Relaxed surfaces of Pt5TaSi (P4/mmm)

Miller indices refer to the conventional cell with roughly a = 4.0 Å, c = 6.9 Å. A slab's termination, or an adsorbate's site, needn't be the most stable one. Unless it was free, the lattice is the bulk crystal's, which may come from another functional.

A (001) slab (20 Pt, 4 Si and 4 Ta atoms), relaxed in r2SCAN:
28
Lattice="5.6089 0 0 0 5.6089 0 0 0 28.7208" pbc="T T F"
Si 0 0 7.686
Pt 1.418 1.418 8.997
Pt 4.191 1.418 8.997
Pt 1.418 4.191 8.997
Pt 4.191 4.191 8.997
Ta 2.804 0 10.844
Ta 0 2.804 10.844
Pt 2.804 2.804 10.923
Pt 0 0 10.973
Pt 1.404 1.404 12.894
Pt 4.205 1.404 12.894
Pt 1.404 4.205 12.894
Pt 4.205 4.205 12.894
Si 0 0 14.362
Si 2.804 2.804 14.359
Pt 1.401 1.401 15.826
Pt 4.208 1.401 15.826
Pt 1.401 4.208 15.826
Pt 4.208 4.208 15.826
Pt 2.804 2.804 17.748
Pt 0 0 17.798
Ta 2.804 0 17.877
Ta 0 2.804 17.877
Pt 1.386 1.386 19.724
Pt 4.223 1.386 19.724
Pt 1.386 4.223 19.724
Pt 4.223 4.223 19.724
Si 2.804 2.804 21.035

A (001) slab (10 Pt, 2 Si and 2 Ta atoms), relaxed in r2SCAN with the first 7 atoms held:
14
Lattice="3.9661 0 0 0 3.9661 0 0 0 27.2561" pbc="T T F"
Pt 0 0 10.905
Ta 1.983 1.983 10.905
Pt 1.983 0 12.896
Pt 0 1.983 12.896
Si 0 0 14.36
Pt 1.983 0 15.825
Pt 0 1.983 15.825
Si 0 0 7.482
Pt 1.983 0 8.913
Pt 0 1.983 8.913
Pt 0 0 17.788
Ta 1.983 1.983 17.883
Pt 1.983 0 19.653
Pt 0 1.983 19.653

A (112) slab (25 Pt, 5 Si and 5 Ta atoms), relaxed in r2SCAN:
35
Lattice="5.6089 0 0 0 8.9002 0 0 0 23.9413" pbc="T T F"
Pt 1.409 3.114 7.473
Pt 4.2 3.114 7.473
Si 2.804 0.973 7.553
Pt 0 5.407 7.609
Ta 2.804 5.428 7.813
Pt 1.445 7.807 7.804
Pt 4.164 7.807 7.804
Pt 1.405 1.235 9.603
Pt 4.204 1.235 9.603
Ta 0 3.641 9.666
Si 0 8.092 9.707
Pt 2.804 3.612 9.871
Pt 1.392 6.021 10.016
Pt 4.217 6.021 10.016
Pt 1.397 8.337 11.753
Pt 4.212 8.337 11.753
Pt 0 1.831 11.971
Ta 2.804 1.831 11.971
Si 2.804 6.281 11.971
Pt 1.397 4.224 12.188
Pt 4.212 4.224 12.188
Pt 1.392 6.541 13.926
Pt 4.217 6.541 13.926
Pt 2.804 0.049 14.07
Si 0 4.469 14.234
Ta 0 0.021 14.275
Pt 1.405 2.427 14.338
Pt 4.204 2.427 14.338
Pt 1.445 4.754 16.137
Pt 4.164 4.754 16.137
Ta 2.804 7.134 16.128
Pt 0 7.154 16.333
Si 2.804 2.688 16.388
Pt 1.409 0.547 16.469
Pt 4.2 0.547 16.469

A (113) slab (60 Pt, 12 Si and 12 Ta atoms), relaxed in r2SCAN:
84
Lattice="5.6089 0 0 0 21.7752 0 0 0 25.5801" pbc="T T F"
Si 0 2.559 7.523
Pt 1.432 4.466 7.793
Pt 4.177 4.466 7.793
Pt 1.408 15.371 7.815
Pt 4.201 15.371 7.815
Pt 0 17.565 8.312
Pt 2.804 6.686 8.356
Ta 0 6.645 8.584
Ta 2.804 17.507 8.576
Pt 1.363 8.94 9.021
Pt 4.246 8.94 9.021
Pt 1.438 19.823 8.999
Pt 4.171 19.823 8.999
Si 0 10.983 9.148
Si 2.804 0.046 9.157
Pt 1.414 2.077 9.432
Pt 4.195 2.077 9.432
Pt 1.39 13.011 9.476
Pt 4.219 13.011 9.476
Ta 2.804 4.485 10.049
Ta 0 15.29 9.98
Pt 0 4.354 10.22
Pt 2.804 15.225 10.176
Pt 1.413 6.717 10.844
Pt 4.196 6.717 10.844
Pt 1.39 17.596 10.82
Pt 4.219 17.596 10.82
Si 0 19.666 10.926
Si 2.804 8.813 10.96
Pt 1.395 10.824 11.226
Pt 4.214 10.824 11.226
Pt 1.403 21.719 11.237
Pt 4.206 21.719 11.237
Ta 0 2.215 11.918
Pt 2.804 2.234 11.898
Pt 0 13.097 11.938
Ta 2.804 13.09 11.873
Pt 1.402 4.521 12.61
Pt 4.207 4.521 12.61
Pt 1.4 15.404 12.585
Pt 4.209 15.404 12.585
Si 0 6.597 12.813
Si 2.804 17.449 12.767
Pt 1.405 8.641 12.995
Pt 4.204 8.641 12.995
Pt 1.402 19.525 12.97
Pt 4.206 19.525 12.97
Pt 2.804 10.949 13.642
Pt 0 0.037 13.682
Ta 2.804 0.056 13.662
Ta 0 10.956 13.707
Pt 1.401 2.327 14.343
Pt 4.208 2.327 14.343
Pt 1.409 13.222 14.355
Pt 4.2 13.222 14.355
Si 0 15.233 14.62
Si 2.804 4.379 14.654
Pt 1.391 17.329 14.736
Pt 4.218 17.329 14.736
Pt 1.415 6.449 14.76
Pt 4.194 6.449 14.76
Pt 0 8.821 15.405
Pt 2.804 19.692 15.36
Ta 0 19.56 15.531
Ta 2.804 8.756 15.6
Pt 1.39 0.194 16.148
Pt 4.219 0.194 16.148
Pt 1.414 11.035 16.104
Pt 4.195 11.035 16.104
Si 0 2.225 16.423
Si 2.804 13.063 16.432
Pt 1.367 4.223 16.581
Pt 4.242 4.223 16.581
Pt 1.441 15.106 16.559
Pt 4.168 15.106 16.559
Ta 0 6.539 17.004
Ta 2.804 17.401 16.997
Pt 0 17.36 17.224
Pt 2.804 6.481 17.268
Pt 1.396 8.675 17.765
Pt 4.212 8.675 17.765
Pt 1.373 19.58 17.787
Pt 4.236 19.58 17.787
Si 2.804 21.487 18.057

A (111) slab (40 Pt, 8 Si and 8 Ta atoms), relaxed in r2SCAN:
56
Lattice="7.9677 0 0 -3.9485 10.5 0 0 0 25.2945" pbc="T T F"
Si 2.822 1.067 7.653
Pt 0.687 1.767 8.257
Pt -0.322 4.427 8.314
Pt -1.269 6.969 8.31
Pt -2.261 9.629 8.255
Pt 6.006 2.266 8.746
Pt 4.019 7.499 8.708
Ta 3.12 10.137 8.929
Ta 5.118 4.949 8.967
Pt 4.362 0.124 9.181
Pt 3.362 2.784 9.183
Pt 2.391 5.412 9.203
Pt 1.418 7.999 9.2
Si 1.1 3.456 9.963
Si -0.845 8.625 9.964
Pt -0.227 1.427 10.849
Pt -3.185 9.269 10.846
Pt -1.214 4.027 10.898
Pt -2.22 6.677 10.899
Ta 5.031 1.893 11.221
Ta 3.012 7.125 11.162
Pt 4.037 4.507 11.389
Pt 2.063 9.777 11.353
Pt 2.339 2.387 11.842
Pt -0.615 10.248 11.836
Pt 1.353 5.002 11.88
Pt 0.368 7.632 11.879
Si 1.029 0.377 12.619
Si -0.958 5.642 12.675
Pt 6.685 1.017 13.415
Pt 3.721 8.887 13.416
Pt 5.699 3.632 13.452
Pt 4.705 6.271 13.458
Pt 4.001 1.512 13.906
Pt 2.027 6.742 13.942
Ta 3.008 4.126 14.074
Ta 1.077 9.394 14.133
Pt 1.284 1.992 14.396
Pt 0.297 4.592 14.446
Pt -0.693 7.25 14.448
Pt -1.658 9.842 14.395
Si 6.938 2.563 15.331
Si 4.935 7.894 15.33
Pt 5.647 0.607 16.091
Pt 4.676 3.235 16.112
Pt 3.676 5.895 16.114
Pt 2.672 8.52 16.094
Ta 2.92 1.07 16.328
Ta 0.97 6.382 16.365
Pt 2.033 3.753 16.548
Pt 0.071 9.02 16.587
Pt 0.393 1.592 16.98
Pt -0.616 4.252 17.038
Pt -1.617 6.891 17.039
Pt -2.609 9.55 16.985
Si 5.217 4.952 17.642
